Relaxed surfaces of WCo3 (P63/mmc)

Miller indices refer to the conventional cell with roughly a = 5.1 Å, c = 4.1 Å. A slab's termination, or an adsorbate's site, needn't be the most stable one. Unless it was free, the lattice is the bulk crystal's, which may come from another functional.

A (0001) slab with CO added as an adsorbate (CCo72OW24, net moment 0.2 μB), relaxed in RPBE with the first 48 atoms held:
98
Lattice="5.1423 8.8925 0 -5.1423 8.8925 0 0 0 25.0548" pbc="T T F"
Co -1.27 5.195 6.109
Co 1.27 5.195 6.109
Co 0 7.424 6.117
Co -3.841 9.641 6.109
Co -1.301 9.641 6.109
Co 1.301 9.641 6.109
Co 3.841 9.641 6.109
Co -2.571 11.87 6.117
Co 2.571 11.87 6.117
Co -1.27 14.087 6.109
Co 1.27 14.087 6.109
Co 0 16.317 6.117
W 0 2.956 6.236
W -2.571 7.403 6.236
W 2.571 7.403 6.236
W 0 11.849 6.236
W 0 5.94 8.135
W -2.571 10.386 8.135
W 2.571 10.386 8.135
W 0 14.832 8.135
Co 0 1.439 8.17
Co -1.312 3.73 8.171
Co 1.312 3.73 8.171
Co -2.571 5.886 8.17
Co 2.571 5.886 8.17
Co -3.883 8.176 8.171
Co -1.26 8.176 8.171
Co 1.26 8.176 8.171
Co 3.883 8.176 8.171
Co 0 10.332 8.17
Co -1.312 12.622 8.171
Co 1.312 12.622 8.171
Co -1.313 5.169 10.238
Co 1.313 5.169 10.238
Co 0 7.455 10.239
Co -3.884 9.615 10.238
Co -1.258 9.615 10.238
Co 1.258 9.615 10.238
Co 3.884 9.615 10.238
Co -2.571 11.902 10.239
Co 2.571 11.902 10.239
Co -1.313 14.061 10.238
Co 1.313 14.061 10.238
Co 0 16.348 10.239
W 0 2.956 10.268
W -2.571 7.402 10.268
W 2.571 7.402 10.268
W 0 11.849 10.268
Co -0.001 1.434 12.315
Co -1.313 3.722 12.315
Co 1.313 3.724 12.316
Co -2.571 5.882 12.313
W 0.001 5.935 12.283
Co 2.571 5.882 12.313
Co -3.885 8.168 12.316
Co -1.257 8.168 12.316
Co 1.257 8.169 12.315
Co 3.886 8.169 12.315
Co 0.001 10.327 12.315
W -2.571 10.382 12.284
W 2.571 10.379 12.282
Co -1.313 12.616 12.316
Co 1.313 12.615 12.315
W -0.001 14.827 12.283
W 0 2.951 14.416
Co -1.318 5.159 14.38
Co 1.315 5.164 14.382
W -2.571 7.399 14.417
Co 0.003 7.449 14.382
W 2.571 7.398 14.401
Co -3.885 9.607 14.379
Co -1.257 9.607 14.379
Co 1.259 9.604 14.38
Co 3.884 9.604 14.38
W 0 11.844 14.416
Co -2.571 11.898 14.381
Co 2.571 11.897 14.381
Co -1.315 14.056 14.382
Co 1.318 14.051 14.38
Co -0.003 16.342 14.382
W -0.027 5.916 16.303
W -2.571 10.378 16.308
W 2.571 10.399 16.299
W 0.027 14.809 16.303
Co -0.001 1.463 16.433
Co -1.268 3.692 16.44
Co 1.272 3.701 16.441
Co -2.571 5.918 16.43
Co -3.847 8.14 16.438
Co -1.295 8.14 16.438
Co 0.002 10.356 16.433
Co -1.272 12.593 16.441
Co 1.269 12.585 16.44
Co 2.571 5.927 16.464
Co 1.305 8.133 16.472
Co 3.837 8.133 16.472
C 2.572 7.41 17.801
O 2.572 7.374 18.998

A (0001) slab with CO added as an adsorbate (CCo72OW24, net moment 1.8 μB), relaxed in RPBE with the first 48 atoms held:
98
Lattice="5.1423 8.8925 0 -5.1423 8.8925 0 0 0 25.0548" pbc="T T F"
Co -1.27 5.195 6.109
Co 1.27 5.195 6.109
Co 0 7.424 6.117
Co -3.841 9.641 6.109
Co -1.301 9.641 6.109
Co 1.301 9.641 6.109
Co 3.841 9.641 6.109
Co -2.571 11.87 6.117
Co 2.571 11.87 6.117
Co -1.27 14.087 6.109
Co 1.27 14.087 6.109
Co 0 16.317 6.117
W 0 2.956 6.236
W -2.571 7.403 6.236
W 2.571 7.403 6.236
W 0 11.849 6.236
W 0 5.94 8.135
W -2.571 10.386 8.135
W 2.571 10.386 8.135
W 0 14.832 8.135
Co 0 1.439 8.17
Co -1.312 3.73 8.171
Co 1.312 3.73 8.171
Co -2.571 5.886 8.17
Co 2.571 5.886 8.17
Co -3.883 8.176 8.171
Co -1.26 8.176 8.171
Co 1.26 8.176 8.171
Co 3.883 8.176 8.171
Co 0 10.332 8.17
Co -1.312 12.622 8.171
Co 1.312 12.622 8.171
Co -1.313 5.169 10.238
Co 1.313 5.169 10.238
Co 0 7.455 10.239
Co -3.884 9.615 10.238
Co -1.258 9.615 10.238
Co 1.258 9.615 10.238
Co 3.884 9.615 10.238
Co -2.571 11.902 10.239
Co 2.571 11.902 10.239
Co -1.313 14.061 10.238
Co 1.313 14.061 10.238
Co 0 16.348 10.239
W 0 2.956 10.268
W -2.571 7.402 10.268
W 2.571 7.402 10.268
W 0 11.849 10.268
Co 0 1.437 12.318
Co -1.314 3.723 12.318
Co 1.315 3.724 12.316
Co -2.57 5.883 12.312
W 0.002 5.933 12.283
Co 2.571 5.882 12.314
Co -3.884 8.171 12.315
Co -1.256 8.171 12.318
Co 1.258 8.169 12.317
Co 3.884 8.17 12.316
Co -0.001 10.328 12.316
W -2.571 10.385 12.283
W 2.57 10.382 12.283
Co -1.315 12.615 12.315
Co 1.314 12.615 12.316
W 0 14.828 12.284
W -0.002 2.953 14.404
Co 1.309 5.148 14.395
Co -1.313 5.166 14.376
W -2.57 7.399 14.415
Co 0.003 7.445 14.387
W 2.576 7.396 14.419
Co -3.878 9.609 14.378
Co -1.262 9.614 14.386
Co 1.259 9.608 14.384
Co 3.884 9.609 14.381
Co -2.586 11.896 14.396
W -0.001 11.851 14.42
Co 2.573 11.899 14.38
Co -1.317 14.052 14.379
Co 1.318 14.057 14.378
Co 0.004 16.347 14.38
W 0.005 5.94 16.304
W -2.561 10.381 16.31
W 2.565 10.378 16.311
W 0.005 14.827 16.307
Co -0.006 1.471 16.42
Co -1.284 3.689 16.427
Co -2.565 5.918 16.435
Co 2.594 5.936 16.431
Co -3.835 8.15 16.441
Co -1.297 8.144 16.437
Co 1.3 8.145 16.446
Co 3.85 8.151 16.441
Co 0.002 10.359 16.436
Co -1.242 12.599 16.443
Co 1.277 12.588 16.438
Co 1.33 3.728 16.593
C 1.308 3.719 18.337
O 1.281 3.706 19.501

A (0001) slab with CO added as an adsorbate (CCo72OW24, net moment 0.7 μB), relaxed in RPBE with the first 48 atoms held:
98
Lattice="5.1423 8.8925 0 -5.1423 8.8925 0 0 0 25.0548" pbc="T T F"
Co -1.27 5.195 6.109
Co 1.27 5.195 6.109
Co 0 7.424 6.117
Co -3.841 9.641 6.109
Co -1.301 9.641 6.109
Co 1.301 9.641 6.109
Co 3.841 9.641 6.109
Co -2.571 11.87 6.117
Co 2.571 11.87 6.117
Co -1.27 14.087 6.109
Co 1.27 14.087 6.109
Co 0 16.317 6.117
W 0 2.956 6.236
W -2.571 7.403 6.236
W 2.571 7.403 6.236
W 0 11.849 6.236
W 0 5.94 8.135
W -2.571 10.386 8.135
W 2.571 10.386 8.135
W 0 14.832 8.135
Co 0 1.439 8.17
Co -1.312 3.73 8.171
Co 1.312 3.73 8.171
Co -2.571 5.886 8.17
Co 2.571 5.886 8.17
Co -3.883 8.176 8.171
Co -1.26 8.176 8.171
Co 1.26 8.176 8.171
Co 3.883 8.176 8.171
Co 0 10.332 8.17
Co -1.312 12.622 8.171
Co 1.312 12.622 8.171
Co -1.313 5.169 10.238
Co 1.313 5.169 10.238
Co 0 7.455 10.239
Co -3.884 9.615 10.238
Co -1.258 9.615 10.238
Co 1.258 9.615 10.238
Co 3.884 9.615 10.238
Co -2.571 11.902 10.239
Co 2.571 11.902 10.239
Co -1.313 14.061 10.238
Co 1.313 14.061 10.238
Co 0 16.348 10.239
W 0 2.956 10.268
W -2.571 7.402 10.268
W 2.571 7.402 10.268
W 0 11.849 10.268
Co 0 1.437 12.316
Co -1.314 3.724 12.317
Co 1.313 3.724 12.317
Co -2.571 5.884 12.317
W -0.001 5.935 12.285
Co 2.571 5.882 12.314
Co -3.883 8.169 12.318
Co -1.259 8.169 12.318
Co 1.258 8.17 12.315
Co 3.884 8.17 12.315
Co 0 10.329 12.316
W -2.571 10.382 12.282
W 2.571 10.384 12.285
Co -1.313 12.617 12.317
Co 1.314 12.617 12.317
W 0.001 14.827 12.285
W 0.001 2.953 14.405
Co -1.317 5.159 14.394
Co 1.314 5.163 14.379
W -2.571 7.397 14.414
W 2.571 7.399 14.415
Co 0.001 7.451 14.378
Co -3.883 9.609 14.383
Co -1.259 9.609 14.383
Co 1.259 9.607 14.377
Co 3.884 9.607 14.377
W -0.001 11.845 14.405
Co -2.571 11.898 14.382
Co 2.571 11.901 14.393
Co -1.314 14.055 14.379
Co 1.317 14.051 14.394
Co -0.001 16.344 14.378
W 0.009 5.938 16.306
W -2.571 10.389 16.311
W 2.571 10.366 16.306
W -0.009 14.831 16.306
Co -0.006 1.477 16.427
Co 1.253 3.7 16.434
Co 2.571 5.913 16.432
Co -3.844 8.144 16.438
Co -1.298 8.144 16.438
Co 1.3 8.145 16.438
Co 3.843 8.145 16.438
Co 0.006 10.37 16.427
Co -1.253 12.592 16.434
Co -1.287 3.708 16.546
Co -2.571 5.91 16.523
Co 1.287 12.601 16.546
C 2.571 13.296 17.905
O -2.571 4.448 19.095

A (0001) slab with H added as an adsorbate (Co72HW24, net moment 1 μB), relaxed in RPBE with the first 48 atoms held:
97
Lattice="5.1423 8.8925 0 -5.1423 8.8925 0 0 0 25.0548" pbc="T T F"
Co -1.27 5.195 6.109
Co 1.27 5.195 6.109
Co 0 7.424 6.117
Co -3.841 9.641 6.109
Co -1.301 9.641 6.109
Co 1.301 9.641 6.109
Co 3.841 9.641 6.109
Co -2.571 11.87 6.117
Co 2.571 11.87 6.117
Co -1.27 14.087 6.109
Co 1.27 14.087 6.109
Co 0 16.317 6.117
W 0 2.956 6.236
W -2.571 7.403 6.236
W 2.571 7.403 6.236
W 0 11.849 6.236
W 0 5.94 8.135
W -2.571 10.386 8.135
W 2.571 10.386 8.135
W 0 14.832 8.135
Co 0 1.439 8.17
Co -1.312 3.73 8.171
Co 1.312 3.73 8.171
Co -2.571 5.886 8.17
Co 2.571 5.886 8.17
Co -3.883 8.176 8.171
Co -1.26 8.176 8.171
Co 1.26 8.176 8.171
Co 3.883 8.176 8.171
Co 0 10.332 8.17
Co -1.312 12.622 8.171
Co 1.312 12.622 8.171
Co -1.313 5.169 10.238
Co 1.313 5.169 10.238
Co 0 7.455 10.239
Co -3.884 9.615 10.238
Co -1.258 9.615 10.238
Co 1.258 9.615 10.238
Co 3.884 9.615 10.238
Co -2.571 11.902 10.239
Co 2.571 11.902 10.239
Co -1.313 14.061 10.238
Co 1.313 14.061 10.238
Co 0 16.348 10.239
W 0 2.956 10.268
W -2.571 7.402 10.268
W 2.571 7.402 10.268
W 0 11.849 10.268
Co -0.001 1.436 12.314
Co -1.313 3.726 12.315
Co 1.314 3.725 12.314
Co -2.571 5.883 12.315
W 0.001 5.938 12.285
Co 2.571 5.882 12.314
Co -3.887 8.17 12.318
Co -1.256 8.17 12.318
Co 1.257 8.171 12.317
Co 3.886 8.171 12.317
Co 0.001 10.329 12.314
W -2.571 10.383 12.284
W 2.571 10.384 12.287
Co -1.314 12.617 12.314
Co 1.313 12.619 12.315
W -0.001 14.83 12.285
W -0.002 2.951 14.414
Co -1.31 5.164 14.384
Co 1.309 5.16 14.38
W -2.571 7.399 14.42
W 2.571 7.396 14.41
Co 0.004 7.458 14.392
Co -3.883 9.608 14.378
Co -1.259 9.608 14.378
Co 1.26 9.608 14.386
Co 3.883 9.608 14.386
W 0.002 11.843 14.414
Co -2.571 11.901 14.383
Co 2.571 11.905 14.378
Co -1.309 14.053 14.38
Co 1.31 14.057 14.384
Co -0.004 16.35 14.392
W -0.005 5.933 16.315
W -2.571 10.382 16.311
W 2.571 10.391 16.323
W 0.006 14.825 16.315
Co 0.006 1.469 16.429
Co -1.271 3.688 16.441
Co 1.265 3.695 16.44
Co -2.571 5.91 16.438
Co 2.571 5.903 16.423
Co -3.841 8.144 16.44
Co -1.301 8.144 16.441
Co 1.297 8.128 16.448
Co 3.845 8.128 16.448
Co -0.006 10.362 16.43
Co -1.265 12.588 16.44
Co 1.271 12.581 16.441
H 2.572 8.692 17.471

A (0001) slab with H added as an adsorbate (Co72HW24, net moment 0.7 μB), relaxed in RPBE with the first 48 atoms held:
97
Lattice="5.1423 8.8925 0 -5.1423 8.8925 0 0 0 25.0548" pbc="T T F"
Co -1.27 5.195 6.109
Co 1.27 5.195 6.109
Co 0 7.424 6.117
Co -3.841 9.641 6.109
Co -1.301 9.641 6.109
Co 1.301 9.641 6.109
Co 3.841 9.641 6.109
Co -2.571 11.87 6.117
Co 2.571 11.87 6.117
Co -1.27 14.087 6.109
Co 1.27 14.087 6.109
Co 0 16.317 6.117
W 0 2.956 6.236
W -2.571 7.403 6.236
W 2.571 7.403 6.236
W 0 11.849 6.236
W 0 5.94 8.135
W -2.571 10.386 8.135
W 2.571 10.386 8.135
W 0 14.832 8.135
Co 0 1.439 8.17
Co -1.312 3.73 8.171
Co 1.312 3.73 8.171
Co -2.571 5.886 8.17
Co 2.571 5.886 8.17
Co -3.883 8.176 8.171
Co -1.26 8.176 8.171
Co 1.26 8.176 8.171
Co 3.883 8.176 8.171
Co 0 10.332 8.17
Co -1.312 12.622 8.171
Co 1.312 12.622 8.171
Co -1.313 5.169 10.238
Co 1.313 5.169 10.238
Co 0 7.455 10.239
Co -3.884 9.615 10.238
Co -1.258 9.615 10.238
Co 1.258 9.615 10.238
Co 3.884 9.615 10.238
Co -2.571 11.902 10.239
Co 2.571 11.902 10.239
Co -1.313 14.061 10.238
Co 1.313 14.061 10.238
Co 0 16.348 10.239
W 0 2.956 10.268
W -2.571 7.402 10.268
W 2.571 7.402 10.268
W 0 11.849 10.268
Co 0.001 1.436 12.315
Co -1.312 3.725 12.315
Co 1.315 3.725 12.316
Co -2.57 5.884 12.315
W 0.001 5.936 12.29
Co 2.572 5.883 12.315
Co -3.883 8.171 12.316
Co -1.256 8.171 12.318
Co 1.258 8.171 12.317
Co 3.884 8.171 12.315
Co 0.002 10.329 12.315
W -2.569 10.383 12.284
W 2.572 10.384 12.285
Co -1.312 12.618 12.315
Co 1.317 12.618 12.317
W 0.002 14.829 12.284
W 0.001 2.952 14.413
Co -1.308 5.165 14.378
Co 1.318 5.16 14.383
W -2.573 7.399 14.418
W 2.569 7.396 14.419
Co 0 7.454 14.385
Co -3.88 9.61 14.381
Co -1.256 9.61 14.383
Co 1.264 9.609 14.382
Co 3.884 9.607 14.379
W 0.005 11.847 14.419
Co -2.567 11.899 14.381
Co 2.578 11.903 14.388
Co -1.309 14.057 14.382
Co 1.318 14.055 14.385
Co -0.001 16.347 14.379
W 0.008 5.936 16.331
W -2.566 10.387 16.312
W 2.578 10.387 16.315
W 0.009 14.831 16.312
Co 0 1.475 16.431
Co 1.282 3.686 16.44
Co 2.567 5.913 16.437
Co -3.84 8.145 16.439
Co 1.298 8.138 16.445
Co 3.842 8.146 16.442
Co -1.299 8.16 16.445
Co 0.006 10.358 16.436
Co -1.264 12.594 16.443
Co 1.268 12.589 16.444
Co -1.271 3.688 16.478
Co -2.58 5.917 16.463
H -1.393 5.12 17.486

A (0001) slab with OH added as an adsorbate (Co72HOW24, net moment 0.4 μB), relaxed in RPBE with the first 48 atoms held:
98
Lattice="5.1423 8.8925 0 -5.1423 8.8925 0 0 0 25.0548" pbc="T T F"
Co -1.27 5.195 6.109
Co 1.27 5.195 6.109
Co 0 7.424 6.117
Co -3.841 9.641 6.109
Co -1.301 9.641 6.109
Co 1.301 9.641 6.109
Co 3.841 9.641 6.109
Co -2.571 11.87 6.117
Co 2.571 11.87 6.117
Co -1.27 14.087 6.109
Co 1.27 14.087 6.109
Co 0 16.317 6.117
W 0 2.956 6.236
W -2.571 7.403 6.236
W 2.571 7.403 6.236
W 0 11.849 6.236
W 0 5.94 8.135
W -2.571 10.386 8.135
W 2.571 10.386 8.135
W 0 14.832 8.135
Co 0 1.439 8.17
Co -1.312 3.73 8.171
Co 1.312 3.73 8.171
Co -2.571 5.886 8.17
Co 2.571 5.886 8.17
Co -3.883 8.176 8.171
Co -1.26 8.176 8.171
Co 1.26 8.176 8.171
Co 3.883 8.176 8.171
Co 0 10.332 8.17
Co -1.312 12.622 8.171
Co 1.312 12.622 8.171
Co -1.313 5.169 10.238
Co 1.313 5.169 10.238
Co 0 7.455 10.239
Co -3.884 9.615 10.238
Co -1.258 9.615 10.238
Co 1.258 9.615 10.238
Co 3.884 9.615 10.238
Co -2.571 11.902 10.239
Co 2.571 11.902 10.239
Co -1.313 14.061 10.238
Co 1.313 14.061 10.238
Co 0 16.348 10.239
W 0 2.956 10.268
W -2.571 7.402 10.268
W 2.571 7.402 10.268
W 0 11.849 10.268
Co 0.001 1.437 12.31
Co -1.313 3.729 12.318
Co 1.314 3.731 12.32
Co -2.568 5.879 12.316
W 0 5.938 12.321
Co 2.567 5.879 12.318
Co -3.884 8.17 12.311
Co -1.252 8.17 12.318
Co 1.252 8.17 12.317
Co 3.885 8.17 12.311
Co 0 10.329 12.312
W -2.57 10.384 12.284
W 2.571 10.383 12.284
Co -1.314 12.618 12.313
Co 1.315 12.617 12.312
W 0 14.829 12.284
W 0 2.951 14.401
Co -1.296 5.171 14.406
Co 1.29 5.176 14.42
W -2.568 7.398 14.398
Co 0.001 7.434 14.413
W 2.572 7.4 14.394
Co -3.88 9.608 14.374
Co -1.255 9.609 14.378
Co 1.257 9.609 14.379
Co 3.884 9.609 14.374
W 0.001 11.845 14.405
Co -2.57 11.902 14.381
Co 2.571 11.901 14.38
Co -1.312 14.054 14.378
Co 1.313 14.054 14.378
Co 0.002 16.345 14.379
W -2.573 10.381 16.312
W 2.579 10.381 16.313
W 0.002 14.829 16.317
Co 0.003 1.457 16.425
Co -1.276 3.682 16.427
Co 1.283 3.682 16.425
Co -2.58 5.911 16.417
Co 2.591 5.913 16.411
Co -3.847 8.142 16.432
Co 3.848 8.141 16.43
Co -1.31 8.153 16.421
Co 1.319 8.154 16.418
Co 0.003 10.363 16.425
Co -1.266 12.589 16.434
Co 1.269 12.588 16.434
W 0.009 5.933 16.596
O -0.005 5.989 18.521
H 0.799 6.003 19.065

A (0001) slab with OH added as an adsorbate (Co72HOW24, net moment 2.3 μB), relaxed in RPBE with the first 48 atoms held:
98
Lattice="5.1423 8.8925 0 -5.1423 8.8925 0 0 0 25.0548" pbc="T T F"
Co -1.27 5.195 6.109
Co 1.27 5.195 6.109
Co 0 7.424 6.117
Co -3.841 9.641 6.109
Co -1.301 9.641 6.109
Co 1.301 9.641 6.109
Co 3.841 9.641 6.109
Co -2.571 11.87 6.117
Co 2.571 11.87 6.117
Co -1.27 14.087 6.109
Co 1.27 14.087 6.109
Co 0 16.317 6.117
W 0 2.956 6.236
W -2.571 7.403 6.236
W 2.571 7.403 6.236
W 0 11.849 6.236
W 0 5.94 8.135
W -2.571 10.386 8.135
W 2.571 10.386 8.135
W 0 14.832 8.135
Co 0 1.439 8.17
Co -1.312 3.73 8.171
Co 1.312 3.73 8.171
Co -2.571 5.886 8.17
Co 2.571 5.886 8.17
Co -3.883 8.176 8.171
Co -1.26 8.176 8.171
Co 1.26 8.176 8.171
Co 3.883 8.176 8.171
Co 0 10.332 8.17
Co -1.312 12.622 8.171
Co 1.312 12.622 8.171
Co -1.313 5.169 10.238
Co 1.313 5.169 10.238
Co 0 7.455 10.239
Co -3.884 9.615 10.238
Co -1.258 9.615 10.238
Co 1.258 9.615 10.238
Co 3.884 9.615 10.238
Co -2.571 11.902 10.239
Co 2.571 11.902 10.239
Co -1.313 14.061 10.238
Co 1.313 14.061 10.238
Co 0 16.348 10.239
W 0 2.956 10.268
W -2.571 7.402 10.268
W 2.571 7.402 10.268
W 0 11.849 10.268
Co 0 1.436 12.314
Co -1.313 3.724 12.322
Co 1.313 3.724 12.322
Co -2.568 5.88 12.314
W 0 5.938 12.294
Co 2.569 5.88 12.314
Co -3.884 8.171 12.312
Co -1.258 8.175 12.31
Co 1.258 8.175 12.31
Co 3.885 8.171 12.312
Co 0 10.33 12.313
W -2.572 10.386 12.283
W 2.572 10.386 12.283
Co -1.317 12.613 12.32
Co 1.318 12.613 12.32
W 0 14.829 12.284
W 0 2.941 14.406
Co -1.301 5.168 14.4
Co 1.302 5.168 14.4
W -2.567 7.396 14.403
W 2.568 7.396 14.403
Co 0 7.464 14.364
Co -3.876 9.606 14.375
Co -1.261 9.613 14.382
Co 1.262 9.613 14.382
Co 3.877 9.606 14.375
W 0 11.848 14.416
Co -2.583 11.91 14.406
Co 2.584 11.91 14.406
Co -1.314 14.052 14.376
Co 1.314 14.052 14.376
Co 0 16.347 14.38
W -2.566 10.379 16.314
W 2.566 10.379 16.314
W 0 14.829 16.308
Co 0 1.412 16.408
Co -2.597 5.933 16.41
Co 2.597 5.933 16.41
W 0 5.965 16.361
Co -3.833 8.144 16.438
Co -1.293 8.132 16.433
Co 1.294 8.132 16.433
Co 3.834 8.144 16.438
Co 0 10.35 16.438
Co -1.259 12.592 16.437
Co 1.259 12.592 16.437
Co -1.288 3.653 16.472
Co 1.289 3.653 16.472
O 0 4.439 17.837
H 0 4.336 18.801

A (0001) slab with OH added as an adsorbate (Co72HOW24, net moment 0.8 μB), relaxed in RPBE with the first 48 atoms held:
98
Lattice="5.1423 8.8925 0 -5.1423 8.8925 0 0 0 25.0548" pbc="T T F"
Co -1.27 5.195 6.109
Co 1.27 5.195 6.109
Co 0 7.424 6.117
Co -3.841 9.641 6.109
Co -1.301 9.641 6.109
Co 1.301 9.641 6.109
Co 3.841 9.641 6.109
Co -2.571 11.87 6.117
Co 2.571 11.87 6.117
Co -1.27 14.087 6.109
Co 1.27 14.087 6.109
Co 0 16.317 6.117
W 0 2.956 6.236
W -2.571 7.403 6.236
W 2.571 7.403 6.236
W 0 11.849 6.236
W 0 5.94 8.135
W -2.571 10.386 8.135
W 2.571 10.386 8.135
W 0 14.832 8.135
Co 0 1.439 8.17
Co -1.312 3.73 8.171
Co 1.312 3.73 8.171
Co -2.571 5.886 8.17
Co 2.571 5.886 8.17
Co -3.883 8.176 8.171
Co -1.26 8.176 8.171
Co 1.26 8.176 8.171
Co 3.883 8.176 8.171
Co 0 10.332 8.17
Co -1.312 12.622 8.171
Co 1.312 12.622 8.171
Co -1.313 5.169 10.238
Co 1.313 5.169 10.238
Co 0 7.455 10.239
Co -3.884 9.615 10.238
Co -1.258 9.615 10.238
Co 1.258 9.615 10.238
Co 3.884 9.615 10.238
Co -2.571 11.902 10.239
Co 2.571 11.902 10.239
Co -1.313 14.061 10.238
Co 1.313 14.061 10.238
Co 0 16.348 10.239
W 0 2.956 10.268
W -2.571 7.402 10.268
W 2.571 7.402 10.268
W 0 11.849 10.268
Co 0.001 1.439 12.311
Co -1.314 3.731 12.319
Co 1.314 3.725 12.314
Co -2.569 5.886 12.322
W 0.002 5.937 12.302
Co 2.572 5.881 12.307
Co -3.882 8.17 12.318
Co -1.256 8.169 12.324
Co 1.252 8.17 12.318
Co 3.885 8.174 12.309
Co -0.007 10.327 12.318
W -2.57 10.379 12.287
W 2.571 10.385 12.285
Co -1.316 12.616 12.311
Co 1.312 12.618 12.312
W -0.001 14.83 12.281
W 0.001 2.963 14.409
Co -1.306 5.174 14.407
Co 1.318 5.166 14.371
W -2.574 7.409 14.423
Co -0.006 7.426 14.419
W 2.575 7.402 14.394
Co -3.887 9.611 14.378
Co -1.256 9.587 14.412
Co 1.252 9.615 14.371
Co 3.887 9.615 14.377
W -0.003 11.847 14.405
Co -2.572 11.897 14.382
Co 2.569 11.908 14.379
Co -1.317 14.053 14.375
Co 1.302 14.058 14.375
Co -0.002 16.345 14.371
W -2.571 10.377 16.314
W 2.577 10.39 16.307
W -0.028 14.836 16.31
Co -0.001 1.481 16.432
Co -1.266 3.7 16.434
Co 1.263 3.709 16.434
Co -2.632 5.895 16.408
W -0.004 5.92 16.427
Co 2.561 5.921 16.418
Co 3.847 8.143 16.433
Co -3.873 8.158 16.44
Co 1.352 8.183 16.393
Co 0.012 10.388 16.42
Co -1.283 12.598 16.438
Co 1.264 12.592 16.434
Co -1.289 8.185 16.521
O -0.674 6.934 18.085
H -0.034 7.321 18.71

A (0001) slab with CO added as an adsorbate (CCo72OW24, net moment 1.3 μB), relaxed in r2SCAN with the first 48 atoms held:
98
Lattice="5.1026 8.7277 0 -5.1026 8.7277 0 0 0 25.0679" pbc="T T F"
Co -1.265 5.093 6.127
Co 1.265 5.093 6.127
Co 0 7.295 6.137
Co -3.817 9.457 6.127
Co -1.286 9.457 6.127
Co 1.286 9.457 6.127
Co 3.817 9.457 6.127
Co -2.551 11.659 6.137
Co 2.551 11.659 6.137
Co -1.265 13.821 6.127
Co 1.265 13.821 6.127
Co 0 16.023 6.137
W 0 2.89 6.257
W -2.551 7.253 6.257
W 2.551 7.253 6.257
W 0 11.617 6.257
Co 0 1.408 8.189
Co -1.298 3.658 8.19
Co 1.298 3.658 8.19
Co -2.551 5.772 8.189
W 0 5.831 8.17
Co 2.551 5.772 8.189
Co -3.849 8.022 8.19
Co -1.253 8.022 8.19
Co 1.253 8.022 8.19
Co 3.849 8.022 8.19
Co 0 10.136 8.189
W -2.551 10.195 8.17
W 2.551 10.195 8.17
Co -1.298 12.386 8.19
Co 1.298 12.386 8.19
W 0 14.559 8.17
Co -1.296 5.073 10.249
Co 1.296 5.073 10.249
Co -3.847 9.436 10.249
Co -1.256 9.436 10.249
Co 1.256 9.436 10.249
Co 3.847 9.436 10.249
Co -1.296 13.8 10.249
Co 1.296 13.8 10.249
W 0 2.897 10.272
W -2.551 7.26 10.272
Co 0 7.317 10.25
W 2.551 7.26 10.272
W 0 11.624 10.272
Co -2.551 11.681 10.25
Co 2.551 11.681 10.25
Co 0 16.045 10.25
Co -0.005 1.411 12.329
Co -1.294 3.657 12.325
Co 1.294 3.656 12.323
Co -2.551 5.775 12.322
W 0 5.832 12.294
Co 2.552 5.775 12.321
Co -3.85 8.016 12.332
Co -1.255 8.021 12.322
Co 1.255 8.022 12.322
Co 3.846 8.02 12.325
Co 0.003 10.141 12.317
W -2.55 10.196 12.29
W 2.553 10.196 12.294
Co -1.294 12.385 12.322
Co 1.298 12.386 12.324
W -0.001 14.563 12.292
W 0.008 2.9 14.408
Co -1.298 5.075 14.388
Co 1.297 5.077 14.381
W -2.55 7.27 14.407
Co 0.004 7.321 14.377
W 2.551 7.261 14.386
Co -3.838 9.447 14.366
Co -1.245 9.438 14.375
Co 1.254 9.44 14.381
Co 3.854 9.433 14.394
W 0.002 11.63 14.399
Co -2.547 11.688 14.374
Co 2.554 11.68 14.384
Co -1.295 13.803 14.379
Co 1.295 13.808 14.383
Co -0.005 16.059 14.395
W 0.004 5.856 16.31
W -2.536 10.221 16.297
W 2.55 10.21 16.303
W 0.003 14.575 16.305
Co 0.02 1.448 16.428
Co 1.283 3.656 16.444
Co -2.552 5.809 16.445
Co 2.558 5.833 16.426
Co -3.801 8.018 16.434
Co -1.279 8.009 16.438
Co 1.287 8.005 16.438
Co 0.006 10.176 16.436
Co -1.258 12.381 16.441
Co 1.276 12.377 16.44
Co -1.271 3.645 16.45
Co 3.864 8.034 16.561
C 3.937 8.117 18.277
O 3.967 8.165 19.428
